Relaxed point defects in ThCoSi3 (I4mm)

Each is one defect in a periodic cell, named by the atoms that it adds and removes. Nearby atoms may have rearranged, and its site needn't be the most stable one. Unless it was free, the lattice is the bulk crystal's, which may come from another functional.

One interstitial H atom (Co2HSi6Th2), relaxed in r2SCAN with the lattice free:
11
Lattice="2.1013 -2.1237 -4.7591 -2.1077 2.0248 -4.7188 4.2091 4.1485 0.0459" pbc="T T T"
Si 2.047 2.055 -8.709
Si 2.061 0.059 -7.177
Co 4.155 4.077 -6.235
H 4.165 2.935 -5.244
Th 2.092 -2.083 -4.771
Th 2.016 2.064 -4.736
Si -0.047 0.055 -3.908
Si 2.078 0.009 -2.476
Si 2.044 4.119 -2.486
Si 4.144 2.148 -2.43
Co 2.049 2.073 -1.52
